Relaxed structures from a DFT study of Cl on O's site in a stack of monoclinic HfO2(010) between Mo(110) electrodes with 5.6 more O per nm²

They can include metastable forms and reference structures, such as a clean host or a free molecule. Learned potentials proposed many of the starting structures, and made any amorphous part.

A periodic cell (ClHf56Mo75O123), relaxed in r2SCAN:
255
Lattice="10.59 0 0 -1.6816 10.0883 0 -0.1836 -0.7258 30.254" pbc="T T T"
Mo 4.954 2.486 0.05
Mo 7.846 5.646 0.013
Mo 7.544 0.495 0.11
Mo 7.61 3.091 0.093
Mo -0.235 3.848 0.128
Mo -0.079 6.463 0.067
Mo 8.1 8.357 0.076
Mo 0.168 9.124 0.118
Mo 6.158 1.386 2.145
Mo 3.736 3.438 2.139
Mo 3.979 6.124 2.125
Mo 4.212 8.789 2.114
Mo 0.755 0.046 2.165
Mo 3.463 0.721 2.167
Mo 8.942 2.094 2.238
Mo 1.007 2.716 2.172
Mo 6.429 4.106 2.239
Mo 9.118 4.778 2.244
Mo 1.281 5.446 2.217
Mo 6.648 6.782 2.21
Mo -1.195 7.42 2.224
Mo 1.511 8.102 2.204
Mo 6.969 9.493 2.153
Mo 7.403 0.403 4.378
Mo 10.103 1.065 4.39
Mo 2.242 1.746 4.377
Mo 4.936 2.413 4.367
Mo 7.652 3.093 4.381
Mo -0.208 3.764 4.425
Mo 2.506 4.454 4.38
Mo 5.183 5.103 4.399
Mo 7.915 5.774 4.427
Mo 0.041 6.443 4.431
Mo 2.763 7.135 4.395
Mo 5.466 7.793 4.386
Mo 8.184 8.468 4.422
Mo 0.296 9.13 4.413
Mo 3.015 9.806 4.362
Mo 6.198 1.375 6.509
Mo 1.06 2.759 6.533
Mo 0.766 0.023 6.636
Mo 3.492 0.735 6.585
Mo 8.914 2.051 6.596
Mo 3.727 3.432 6.633
Mo 6.402 4.082 6.553
Mo 9.169 4.76 6.613
Mo 6.674 6.772 6.614
Mo 1.52 8.131 6.618
Mo 4.244 8.806 6.6
Mo 6.955 9.441 6.613
Mo 1.271 5.457 6.66
Mo 3.965 6.123 6.654
Mo -1.203 7.414 6.677
Mo 3.057 9.834 8.636
Mo 10.204 1.272 8.657
Mo 5.034 2.362 8.706
Mo 7.595 2.933 8.667
Mo 7.868 5.613 8.719
Mo 0.24 9.172 8.726
Mo 7.39 0.369 8.827
Mo 2.246 1.714 8.767
Mo -0.184 3.877 8.846
Mo 2.424 4.283 8.816
Mo 5.287 5.089 8.82
Mo 5.453 7.78 8.829
Mo 0.079 6.517 8.91
Mo 2.704 7.229 8.872
Mo 8.006 8.42 8.901
O 9.323 0.074 9.975
O 3.566 5.433 10.049
O 9.444 5.381 10.189
O -0.967 8.097 10.286
O -0.226 2.505 10.53
O 2.42 2.87 10.53
O 4.078 7.888 10.543
O 2.149 0.213 10.627
O 6.555 5.259 10.603
O 6.813 7.848 10.579
O 5.019 2.783 10.684
O 7.79 2.917 10.672
O 1.372 7.085 10.655
O 7.021 0.354 10.95
Hf 3.686 1.43 11.46
Hf 8.824 1.387 11.52
Hf 8.102 6.434 11.479
Hf 2.95 6.434 11.717
Hf 1 3.404 11.932
Hf 6.379 3.62 11.943
Hf 0.33 8.621 11.865
Hf 5.49 8.717 11.96
O 2.105 9.672 12.477
O 2.664 4.65 12.595
O 8.027 4.789 12.706
O 7.228 9.752 12.684
O -1.141 7.304 12.914
O -0.38 2.212 13.028
O 2.282 2.153 13.012
O 4.929 2.257 13.098
O 6.791 7.276 13.118
O 4.155 7.355 13.09
O 7.584 2.281 13.151
O 1.524 7.314 13.181
O 0.125 4.715 13.34
O 5.372 4.787 13.363
O -0.623 9.689 13.39
O 4.647 9.749 13.576
Hf 3.735 3.684 14.049
Hf 8.997 3.689 14.079
Hf 2.891 8.742 14.148
Hf 8.176 8.66 14.064
Hf 1.001 1.278 14.487
Hf 0.174 6.421 14.528
Hf 6.298 1.421 14.569
Hf 5.498 6.457 14.563
O 9.865 0.305 15.21
O 4.516 0.378 15.209
O 3.708 5.429 15.158
O 9.04 5.392 15.234
O 2.471 2.731 15.493
O -0.189 2.744 15.595
O 7.752 2.82 15.635
O 6.909 7.848 15.618
O 5.087 2.825 15.709
O -1.026 7.812 15.671
O 1.603 7.829 15.659
O 4.258 7.832 15.704
O 1.084 5.355 16.047
O 1.896 0.369 16.089
O 7.182 0.396 16.121
O 6.389 5.401 16.075
Hf 3.696 1.403 16.734
Hf 8.961 1.412 16.687
Hf 2.855 6.439 16.703
Hf 8.133 6.462 16.723
Hf 1.199 3.507 16.876
Hf 0.245 8.711 17.145
Hf 6.38 3.666 17.159
Hf 5.531 8.72 17.15
O 2.998 4.619 17.62
O 3.692 -0.331 17.795
O 8.964 -0.313 17.795
O 8.189 4.722 17.827
O 2.304 2.247 18.226
O -0.372 2.344 18.151
O 4.953 2.278 18.211
O 4.096 7.329 18.2
O -1.187 7.353 18.232
O 7.585 2.286 18.305
O 6.748 7.334 18.276
O 1.451 7.359 18.347
O 1.031 -0.327 18.697
O 6.323 -0.334 18.694
O 5.518 4.712 18.707
Cl 0.638 4.644 18.928
Hf 3.718 3.702 19.291
Hf 2.89 8.738 19.322
Hf 8.128 8.766 19.313
Hf 8.918 3.647 19.378
Hf 0.986 1.438 19.735
Hf 5.443 6.479 19.746
Hf 6.278 1.419 19.765
Hf 0.125 6.775 19.911
O 4.529 0.396 20.414
O 9.804 0.434 20.368
O 3.636 5.46 20.35
O 9.006 5.499 20.378
O 2.4 2.845 20.765
O 7.681 2.837 20.799
O 6.853 7.886 20.779
O 1.568 7.986 20.846
O -0.264 2.831 20.893
O 5.049 2.836 20.868
O 4.213 7.862 20.895
O -1.123 7.993 20.951
O 1.866 0.434 21.285
O 7.186 0.396 21.274
O 6.322 5.455 21.27
O 0.971 5.581 21.386
Hf 8.931 1.442 21.943
Hf 3.621 1.466 21.909
Hf 2.789 6.505 21.947
Hf 8.066 6.5 21.927
Hf 1.041 3.714 22.355
Hf 6.325 3.707 22.35
Hf 5.493 8.741 22.365
Hf 0.223 8.812 22.438
O 8.946 -0.292 23.018
O 2.818 4.746 22.965
O 8.096 4.751 22.963
O 3.627 -0.237 23.076
O -0.369 2.309 23.397
O 4.906 2.316 23.374
O 7.56 2.315 23.424
O -1.213 7.382 23.411
O 4.064 7.371 23.431
O 6.716 7.354 23.446
O 2.26 2.334 23.477
O 1.443 7.393 23.471
O 6.258 -0.282 23.832
O 5.441 4.75 23.848
O 1.012 -0.259 23.908
O 0.174 4.743 23.86
Hf 3.684 3.703 24.502
Hf 8.989 3.726 24.485
Hf 8.176 8.774 24.514
Hf 2.871 8.787 24.566
Hf 6.256 1.47 24.929
Hf 0.159 6.472 24.94
Hf 1.016 1.456 25.032
Hf 5.445 6.475 24.958
O 3.7 5.402 25.617
O 8.986 5.466 25.57
O 4.6 0.39 25.744
O 9.934 0.356 25.702
O 7.661 2.898 25.892
O 1.588 7.833 25.941
O 6.916 7.891 25.922
O -0.291 2.85 26.014
O 2.367 2.909 25.994
O 5.057 2.856 26.011
O -1.033 7.891 26.098
O 4.238 7.806 26.179
O 7.282 0.355 26.264
O 6.377 5.5 26.431
O 2.07 0.395 26.486
O 1.001 5.444 26.473
Hf 8.855 1.54 27.055
Hf 2.772 6.384 27.149
Hf 3.661 1.697 27.17
Hf 8.152 6.528 27.151
Hf 5.668 8.781 27.393
Hf 6.397 3.766 27.534
Hf 0.296 8.681 27.46
Hf 0.831 3.653 27.638
O 8.074 4.842 28.222
O 7.357 2.195 28.319
O 8.686 -0.077 28.389
O -0.485 2.234 28.51
O 2.14 2.361 28.518
O 4.7 3.073 28.505
O 2.145 4.95 28.549
O 6.79 7.402 28.489
O 1.968 7.812 28.453
O -0.893 7.218 28.638
O 3.925 0.484 28.827
O 4.207 6.081 28.823
O 1.072 -0.255 28.935
O 4.476 8.804 29.035
Mo 9.902 0.391 30.082
Mo 2.101 1.016 30.216
Mo 2.178 3.67 30.249
Mo 5.002 4.467 30.171
Mo 2.471 6.352 30.181
Mo 5.378 7.074 30.182
Mo 2.645 9.006 30.192

A periodic cell (ClHf56Mo75O123), relaxed in HSE06:
255
Lattice="10.59 0 0 -1.6816 10.0883 0 -0.1836 -0.7258 30.254" pbc="T T T"
Mo 2.346 4.395 0.012
Mo 7.845 5.659 0.039
Mo 7.569 0.501 0.126
Mo 4.948 2.496 0.081
Mo 7.615 3.095 0.115
Mo -0.075 6.482 0.098
Mo 8.089 8.343 0.097
Mo 0.153 9.14 0.148
Mo -0.215 3.85 0.156
Mo 6.159 1.389 2.15
Mo 3.74 3.442 2.146
Mo 3.988 6.124 2.136
Mo 4.209 8.794 2.121
Mo 0.76 0.052 2.174
Mo 3.463 0.722 2.178
Mo 8.946 2.094 2.248
Mo 1.004 2.716 2.191
Mo 9.124 4.781 2.248
Mo 1.286 5.454 2.231
Mo 6.648 6.781 2.23
Mo -1.188 7.418 2.231
Mo 1.511 8.102 2.217
Mo 6.974 9.496 2.156
Mo 6.441 4.103 2.253
Mo 7.403 0.408 4.383
Mo 10.096 1.069 4.389
Mo 2.244 1.753 4.383
Mo 4.94 2.417 4.367
Mo 7.655 3.102 4.375
Mo -0.205 3.762 4.426
Mo 2.507 4.463 4.38
Mo 5.184 5.102 4.4
Mo 7.922 5.775 4.426
Mo 0.041 6.444 4.428
Mo 2.77 7.145 4.395
Mo 5.472 7.794 4.385
Mo 8.19 8.472 4.427
Mo 0.295 9.13 4.416
Mo 3.019 9.809 4.356
Mo 6.206 1.378 6.494
Mo 1.065 2.756 6.523
Mo 6.406 4.086 6.546
Mo 0.768 0.028 6.639
Mo 3.505 0.739 6.577
Mo 8.915 2.057 6.592
Mo 3.735 3.431 6.627
Mo 9.177 4.769 6.607
Mo 1.281 5.452 6.64
Mo 3.974 6.121 6.647
Mo 6.673 6.775 6.601
Mo 1.522 8.133 6.606
Mo 4.242 8.815 6.597
Mo 6.958 9.442 6.605
Mo -1.198 7.417 6.665
Mo 10.181 1.283 8.635
Mo 3.064 9.839 8.605
Mo 2.25 1.73 8.741
Mo 5.045 2.366 8.686
Mo 7.593 2.934 8.653
Mo 7.87 5.613 8.696
Mo 0.255 9.182 8.691
Mo 7.403 0.385 8.805
Mo -0.193 3.884 8.813
Mo 2.441 4.284 8.782
Mo 5.29 5.083 8.8
Mo 5.473 7.777 8.808
Mo 0.087 6.534 8.897
Mo 2.704 7.229 8.854
Mo 7.996 8.421 8.875
O 9.315 0.065 9.936
O 3.568 5.445 10.008
O 9.444 5.396 10.146
O -0.927 8.102 10.196
O -0.233 2.506 10.497
O 2.41 2.879 10.503
O 4.082 7.887 10.504
O 2.153 0.219 10.594
O 6.56 5.259 10.565
O 1.38 7.082 10.624
O 6.817 7.846 10.552
O 5.01 2.783 10.658
O 7.782 2.921 10.655
O 7.031 0.356 10.919
Hf 3.67 1.439 11.43
Hf 8.818 1.389 11.485
Hf 8.089 6.42 11.456
Hf 2.954 6.434 11.686
Hf 0.334 8.628 11.828
Hf 0.991 3.411 11.9
Hf 6.371 3.616 11.919
Hf 5.493 8.724 11.929
O 2.088 9.681 12.46
O 2.655 4.657 12.572
O 8.013 4.789 12.688
O 7.221 9.758 12.661
O -1.147 7.318 12.869
O -0.384 2.222 13.003
O 2.273 2.167 12.989
O 4.923 2.267 13.078
O 7.578 2.289 13.133
O 6.787 7.284 13.095
O 4.152 7.361 13.064
O 1.52 7.323 13.153
O 0.112 4.718 13.316
O 5.358 4.793 13.335
O -0.633 9.693 13.359
O 4.633 9.752 13.545
Hf 3.73 3.689 14.029
Hf 8.175 8.665 14.039
Hf 8.995 3.689 14.062
Hf 2.889 8.745 14.125
Hf 0.998 1.277 14.466
Hf 0.172 6.421 14.505
Hf 5.495 6.456 14.545
Hf 6.295 1.417 14.552
O 3.716 5.425 15.149
O 9.872 0.303 15.196
O 4.526 0.372 15.203
O 9.046 5.392 15.219
O 2.473 2.728 15.482
O -0.185 2.736 15.582
O 7.755 2.812 15.624
O 1.603 7.821 15.643
O 6.911 7.841 15.602
O 5.091 2.814 15.698
O -1.024 7.805 15.653
O 4.259 7.824 15.69
O 1.09 5.353 16.025
O 1.904 0.366 16.066
O 7.192 0.392 16.1
O 6.396 5.399 16.057
Hf 3.694 1.398 16.724
Hf 8.961 1.408 16.677
Hf 2.851 6.437 16.691
Hf 8.13 6.459 16.711
Hf 1.203 3.51 16.865
Hf 6.38 3.668 17.149
Hf 0.243 8.714 17.135
Hf 5.53 8.721 17.14
O 2.981 4.623 17.62
O 3.679 -0.332 17.793
O 8.953 -0.311 17.795
O 8.18 4.724 17.825
O -0.378 2.352 18.146
O 2.301 2.252 18.217
O 4.949 2.284 18.207
O 4.09 7.335 18.194
O -1.193 7.36 18.226
O 7.578 2.295 18.303
O 6.741 7.342 18.271
O 1.441 7.365 18.344
O 1.019 -0.324 18.686
O 6.31 -0.332 18.683
O 5.506 4.714 18.696
Cl 0.629 4.638 18.924
Hf 3.718 3.703 19.288
Hf 2.886 8.739 19.321
Hf 8.126 8.769 19.313
Hf 8.911 3.648 19.379
Hf 0.982 1.437 19.735
Hf 5.44 6.476 19.746
Hf 6.273 1.415 19.765
Hf 0.121 6.77 19.911
O 4.534 0.392 20.42
O 9.811 0.431 20.377
O 3.645 5.456 20.36
O 9.012 5.495 20.385
O 2.399 2.839 20.765
O 7.682 2.828 20.803
O 6.854 7.876 20.784
O -0.266 2.825 20.898
O 5.049 2.827 20.873
O 4.213 7.856 20.899
O 1.566 7.976 20.85
O -1.123 7.984 20.958
O 1.872 0.43 21.285
O 7.192 0.393 21.275
O 6.332 5.45 21.267
O 0.979 5.576 21.384
Hf 3.616 1.463 21.916
Hf 8.062 6.497 21.937
Hf 8.927 1.44 21.953
Hf 2.784 6.501 21.955
Hf 1.038 3.716 22.366
Hf 6.324 3.708 22.359
Hf 5.491 8.744 22.374
Hf 0.222 8.813 22.448
O 8.936 -0.292 23.035
O 2.805 4.748 22.983
O 8.086 4.753 22.985
O 3.619 -0.236 23.09
O -0.375 2.318 23.413
O 4.903 2.321 23.386
O 7.556 2.32 23.435
O -1.218 7.389 23.428
O 4.059 7.378 23.444
O 2.255 2.339 23.485
O 1.438 7.4 23.486
O 6.711 7.36 23.458
O 6.25 -0.283 23.846
O 1.005 -0.259 23.92
O 0.164 4.745 23.872
O 5.43 4.751 23.852
Hf 3.684 3.7 24.514
Hf 8.988 3.727 24.506
Hf 8.175 8.778 24.533
Hf 2.868 8.788 24.584
Hf 6.254 1.466 24.948
Hf 0.156 6.468 24.964
Hf 5.442 6.47 24.973
Hf 1.017 1.45 25.055
O 3.709 5.395 25.639
O 8.996 5.461 25.601
O 9.939 0.355 25.724
O 4.606 0.387 25.77
O 7.663 2.886 25.911
O 6.915 7.889 25.944
O 5.056 2.848 26.034
O 2.377 2.887 26.004
O 1.591 7.822 25.967
O -0.289 2.842 26.05
O -1.03 7.881 26.133
O 4.241 7.795 26.2
O 7.282 0.356 26.291
O 6.385 5.497 26.443
O 2.076 0.383 26.513
O 1.007 5.439 26.499
Hf 8.852 1.534 27.086
Hf 3.655 1.7 27.197
Hf 2.775 6.371 27.172
Hf 8.142 6.528 27.177
Hf 5.662 8.78 27.422
Hf 0.304 8.671 27.498
Hf 6.393 3.767 27.563
Hf 0.817 3.66 27.683
O 7.374 2.218 28.348
O 8.048 4.855 28.26
O 8.669 -0.077 28.421
O 2.136 2.369 28.543
O 4.704 3.063 28.536
O 6.784 7.407 28.514
O 1.996 7.8 28.482
O -0.48 2.203 28.558
O 2.155 4.944 28.576
O -0.893 7.232 28.688
O 3.893 0.494 28.887
O 4.209 6.067 28.876
O 1.089 -0.254 28.969
O 4.487 8.798 29.082
Mo 9.906 0.408 30.089
Mo 2.126 1.022 30.223
Mo 5.003 4.481 30.198
Mo 2.466 6.36 30.188
Mo 5.391 7.074 30.206
Mo 2.642 9.005 30.218
